Relaxed surfaces of MgHgSn2As4 (I-4)

Miller indices refer to the conventional cell with roughly a = 6.2 Å, c = 12.2 Å. A slab's termination, or an adsorbate's site, needn't be the most stable one. Unless it was free, the lattice is the bulk crystal's, which may come from another functional.

A (100) slab (16 As, 4 Hg, 4 Mg and 8 Sn atoms), relaxed in r2SCAN+rVV10 with the first 16 atoms held:
32
Lattice="6.0954 0 0 0 11.9211 0 0 0 28.024" pbc="T T F"
Mg 0 0 11.721
Hg 3.048 2.98 11.721
Sn 0 5.961 11.721
Sn 3.048 8.941 11.721
As 4.551 7.431 13.234
As 1.535 10.45 13.224
As 4.592 1.471 13.255
As 1.513 4.49 13.265
Sn 3.048 0 14.769
Sn 0 2.98 14.769
Mg 3.048 5.961 14.769
Hg 0 8.941 14.769
As 1.503 1.471 16.282
As 4.582 4.49 16.272
As 1.544 7.431 16.303
As 4.561 10.45 16.313
As 2.186 3.88 7.132
As 3.917 2.109 7.227
Sn 0.069 3.08 8.548
Mg 2.671 5.663 9.05
Sn 3.34 0.495 9.243
As 4.637 10.351 10.041
As 4.666 4.519 10.171
As 1.339 7.611 10.169
As 1.285 1.555 10.27
Hg 2.265 3.852 17.535
Mg 0.48 11.424 17.621
Sn 0.187 5.757 17.8
Sn 3.153 8.8 17.839
As 4.512 7.018 19.391
As 2.002 10.468 19.52
Hg 0.166 8.796 19.731

A (101) slab (24 As, 6 Hg, 6 Mg and 12 Sn atoms), relaxed in r2SCAN+rVV10 with the first 22 atoms held:
48
Lattice="7.3556 0 0 -2.3045 11.0952 0 0 0 30.6014" pbc="T T F"
As 2.379 0.579 11.899
As 4.905 6.127 11.899
Hg 1.152 2.824 12.587
Hg 3.678 8.372 12.587
As 6.009 2.265 13.266
As 1.179 7.813 13.266
Sn 4.83 4.498 13.944
Sn 0 10.046 13.944
As 2.371 3.955 14.649
As 4.897 9.503 14.649
Sn 5.982 0.625 15.301
Sn 1.152 6.173 15.301
As 3.509 0.099 15.961
As 6.035 5.647 15.961
Mg 2.304 2.3 16.657
Mg 4.83 7.847 16.657
As -0.146 1.729 17.326
As 2.379 7.277 17.326
Hg 5.982 3.974 18.014
Hg 1.152 9.521 18.014
As 3.483 3.415 18.693
As -1.347 8.962 18.693
As 0.987 0.906 7.718
Sn 0.192 3.539 8.039
As 4.846 7.04 8.135
Hg 3.27 1.789 8.202
Sn 2.638 8.274 8.941
As -0.497 8.087 9.077
As 5.218 2.932 9.315
Sn 3.788 5.086 9.825
Sn -1.295 10.504 9.898
As 1.291 4.421 10.396
As 3.567 10.099 10.548
Mg 4.789 1.232 11.238
Mg 0.02 6.582 11.196
Sn 2.391 5.63 19.326
Sn 7.05 0.096 19.364
As -0.056 5.122 20.038
As 2.312 10.711 20.264
Sn -1.27 7.312 20.73
Sn 3.432 2.126 20.931
As 0.823 1.474 21.387
As 3.707 6.374 21.508
Mg 6.486 3.51 21.843
Mg 2.05 8.538 21.76
Hg -0.919 10.369 22.478
As 4.056 4.137 22.653
As -0.185 8.055 23.007

A (101) slab (24 As, 6 Hg, 6 Mg and 12 Sn atoms), relaxed in r2SCAN+rVV10 with the first 22 atoms held:
48
Lattice="7.3556 0 0 -2.3045 11.0952 0 0 0 30.6014" pbc="T T F"
As 2.379 0.579 11.899
As 4.905 6.127 11.899
Hg 1.152 2.824 12.587
Hg 3.678 8.372 12.587
As 6.009 2.265 13.266
As 1.179 7.813 13.266
Sn 4.83 4.498 13.944
Sn 0 10.046 13.944
As 2.371 3.955 14.649
As 4.897 9.503 14.649
Sn 5.982 0.625 15.301
Sn 1.152 6.173 15.301
As 3.509 0.099 15.961
As 6.035 5.647 15.961
Mg 2.304 2.3 16.657
Mg 4.83 7.847 16.657
As -0.146 1.729 17.326
As 2.379 7.277 17.326
Hg 5.982 3.974 18.014
Hg 1.152 9.521 18.014
As 3.483 3.415 18.693
As -1.347 8.962 18.693
As 0.993 0.9 7.724
Sn 0.196 3.532 8.047
As 4.695 7.038 8.142
Hg 3.275 1.785 8.205
As -0.559 8.051 9.021
Sn 2.548 8.32 9.03
As 5.216 2.939 9.318
Sn 3.77 5.08 9.83
Sn -1.277 10.474 9.892
As 1.277 4.422 10.407
As 3.589 10.131 10.575
Mg 4.784 1.246 11.241
Mg 0.014 6.604 11.169
Sn 2.397 5.631 19.328
Sn 7.056 0.101 19.365
As -0.051 5.12 20.035
As 2.315 10.72 20.26
Sn -1.262 7.31 20.729
Sn 3.433 2.125 20.93
As 0.828 1.471 21.396
As 3.717 6.369 21.513
Mg 6.498 3.515 21.849
Mg 2.065 8.545 21.762
Hg -0.909 10.364 22.482
As 4.066 4.136 22.661
As -0.169 8.049 23.003

A (121) slab (16 As, 4 Hg, 4 Mg and 8 Sn atoms), relaxed in r2SCAN+rVV10 with the first 12 atoms held:
32
Lattice="7.3556 0 0 0.2211 11.3298 0 0 0 24.6125" pbc="T T F"
Hg 6.203 5.69 10.482
As 3.705 4.873 10.81
Mg 5.051 9.739 11.146
As 2.601 8.918 11.46
Sn 3.678 2.459 11.81
As 1.205 1.682 12.138
Sn 2.526 6.509 12.475
As 7.423 5.695 12.834
Hg 1.373 10.559 13.139
As 6.23 9.743 13.467
Mg 7.356 3.279 13.803
As 4.905 2.458 14.117
Sn 5.2 6.953 7.37
As 2.585 7.294 7.395
As 1.128 11.256 7.944
As 7.072 4.07 8.52
Hg 3.212 0.517 8.681
Mg 1.987 5.206 8.805
Sn 1.362 8.829 9.116
As 6.199 8.203 9.463
Sn 0.111 1.819 9.694
As 5.076 0.848 10.317
Sn 6.196 7.401 14.572
As 3.687 6.412 14.855
Sn 4.956 0.018 15.127
Hg 3.04 3.776 15.366
As 2.776 10.477 15.48
Mg 2.072 8.081 16.047
As 0.768 3.304 16.42
Sn 0.9 0.778 16.472
As 7.009 8.16 17.027
As 6.506 10.561 17.336

A (110) slab (12 As, 3 Hg, 3 Mg and 6 Sn atoms), relaxed in r2SCAN+rVV10 with the first 8 atoms held:
24
Lattice="7.3556 0 0 -2.3045 6.9853 0 0 0 25.1241" pbc="T T F"
Hg 3.678 0 11.477
As 6.177 0.88 11.484
Sn -1.152 3.493 11.477
As 1.321 4.337 11.47
Mg 0 0 13.632
Sn 2.526 3.493 13.632
As 4.984 4.383 13.61
As 2.451 0.879 13.654
As 1.55 4.375 6.803
As 6.27 0.774 7.06
Hg -0.646 3.331 7.665
Sn 1.653 6.724 7.684
Mg 2.458 3.63 9.184
Sn 0.011 0.003 9.312
As 2.435 1.005 9.323
As 4.964 4.373 9.354
Sn 3.734 0.009 15.792
As 6.181 0.979 15.787
As 1.312 4.376 15.773
Hg 6.036 3.699 15.975
Mg 2.907 3.31 17.518
Sn -2.003 6.644 17.474
As 2.611 0.719 18.045
As 5.15 4.304 18.408

A (103) slab (16 As, 4 Hg, 4 Mg and 8 Sn atoms), relaxed in r2SCAN+rVV10 with the first 12 atoms held:
32
Lattice="6.0954 0 0 -3.0477 10.9144 0 0 0 27.197" pbc="T T F"
Sn 3.048 3.957 11.321
As -1.503 6.028 11.727
Hg 3.048 8.138 12.153
As -1.513 10.256 12.574
Mg 0 1.404 12.985
As 1.503 3.493 13.379
Sn 0 5.585 13.818
As 1.513 7.669 14.261
Sn 0 9.765 14.65
As 4.592 0.922 15.056
Hg 3.048 3.032 15.482
As 4.582 5.15 15.903
As -1.5 6.834 7.391
Sn 3.784 4.351 7.649
As 1.72 0.007 8.189
Sn 3.375 8.751 8.563
Hg 0.434 2.047 9.14
As 1.602 4.412 9.153
Mg -0.062 6.384 9.576
As 1.371 8.507 10.112
Sn -0.01 10.705 10.482
As 4.574 1.859 10.882
Mg 2.905 7.037 16.484
As -1.676 9.246 16.646
Sn -0.057 0.519 17.208
As 1.427 2.598 17.553
Sn 0.002 4.802 18.053
Hg 0.07 9.897 18.359
As 2.085 6.303 18.849
Mg 3.506 2.458 19.119
As 4.904 0.235 19.539
As 3.963 4.953 19.717

A (114) slab (20 As, 5 Hg, 5 Mg and 10 Sn atoms), relaxed in r2SCAN+rVV10 with the first 16 atoms held:
40
Lattice="8.6202 0 0 4.3101 10.4803 0 0 0 25.351" pbc="T T F"
As 6.472 7.754 10.834
As 10.768 7.79 10.809
Hg 6.465 10.403 10.837
Sn 10.775 10.403 10.837
As 4.332 0.787 12.075
As 8.598 0.775 12.082
Mg 4.31 3.39 12.063
Sn 8.62 3.39 12.063
As 2.162 4.208 13.285
As 6.458 4.245 13.26
Sn 6.465 6.858 13.288
Hg 10.775 6.858 13.288
As 4.332 7.722 14.526
As 8.598 7.71 14.534
Mg 4.31 10.325 14.514
Sn 8.62 10.325 14.514
As 5.136 7.699 7.112
As 7.582 7.763 7.168
Mg 4.301 10.076 7.727
Sn 2.133 3.763 7.836
Sn 8.239 10.144 7.877
As 6.304 0.792 8.33
As 1.938 1.152 8.413
Hg 6.367 3.543 9.021
As 8.756 4.307 9.592
Mg 8.559 6.92 9.553
Sn 4.367 6.966 9.56
As 4.034 4.357 9.66
As 2.134 0.89 15.579
Sn 2.418 3.521 15.798
As 6.392 0.58 15.935
Hg 6.965 4.09 15.886
Sn 4.329 6.563 16.935
Mg 8.107 6.87 16.938
As 4.622 3.984 17.142
Hg 6.328 9.635 17.414
As 9.206 4.39 17.49
Sn 11.077 9.209 17.701
As 10.479 6.587 18.157
As 6.155 7.457 18.609

A (123) slab (40 As, 10 Hg, 10 Mg and 20 Sn atoms), relaxed in r2SCAN+rVV10 with the first 32 atoms held:
80
Lattice="13.6298 0 0 2.726 14.4564 0 0 0 25.8484" pbc="T T F"
Sn 12.267 5.397 10.821
Sn 13.63 12.625 10.821
As 7.519 3.799 11.091
As 8.882 11.027 11.091
Sn 9.541 2.169 11.383
Sn 10.904 9.397 11.383
As 4.77 0.525 11.656
As 6.133 7.753 11.656
Mg 8.178 6.168 11.945
Mg 9.541 13.396 11.945
As 3.384 4.57 12.215
As 4.747 11.798 12.215
Hg 5.452 2.94 12.507
Hg 6.815 10.168 12.507
As 0.682 1.322 12.818
As 2.045 8.551 12.818
Sn 4.089 6.939 13.069
Sn 5.452 14.167 13.069
As 12.971 5.341 13.338
As 14.334 12.569 13.338
Sn 1.363 3.711 13.631
Sn 2.726 10.939 13.631
As 10.222 2.067 13.904
As 11.585 9.296 13.904
Mg 12.267 0.482 14.193
Mg 13.63 7.71 14.193
As 8.836 6.112 14.463
As 10.199 13.34 14.463
Hg 10.904 4.482 14.755
Hg 12.267 11.71 14.755
As 6.134 2.864 15.066
As 7.497 10.093 15.066
As 8.11 4.789 6.888
Hg 7.323 7.111 7.416
As 5.283 1.747 7.686
As 5.941 9.233 7.727
As 4.199 5.501 8.338
As 5.624 12.881 8.346
Sn 6.333 4.021 8.678
As 15.094 12.897 8.718
Hg 7.206 0.555 8.812
Mg 9.825 4.99 8.767
As 13.735 5.912 8.795
Sn 7.151 11.033 9.184
Hg 13.155 0.692 9.405
Sn 3.489 0.757 9.459
Sn 4.638 7.778 9.546
Hg 13.832 8.361 9.481
As 12.432 10.545 9.682
As 11.372 3.106 9.814
Mg 2.203 4.86 9.893
Mg 3.578 11.834 9.863
As 1.323 2.157 10.417
As 2.578 9.231 10.42
As 10.182 7.004 10.545
As 11.552 14.255 10.624
Sn 8.157 1.217 15.296
Sn 9.466 8.435 15.315
As 6.254 13.928 15.58
As 4.701 6.777 15.662
Sn 6.893 5.291 15.945
Mg 3.975 1.933 16.034
Mg 5.299 9.236 16.015
As 1.946 3.463 16.199
As 3.172 10.668 16.208
Sn 8.415 12.39 16.302
Hg 3.923 13.148 16.411
Hg 2.292 6.003 16.509
As 12.932 0.466 16.723
As 14.127 7.848 16.784
As 11.77 4.083 17.318
As 12.653 11.532 17.447
Sn 11.959 6.589 17.466
Sn 13.366 13.958 17.477
As 8.621 1.093 17.873
As 9.619 7.707 17.944
Mg 9.348 3.623 17.956
Sn 13.864 2.63 18.088
Sn 14.905 10.192 18.081
As 8.006 5.88 18.311
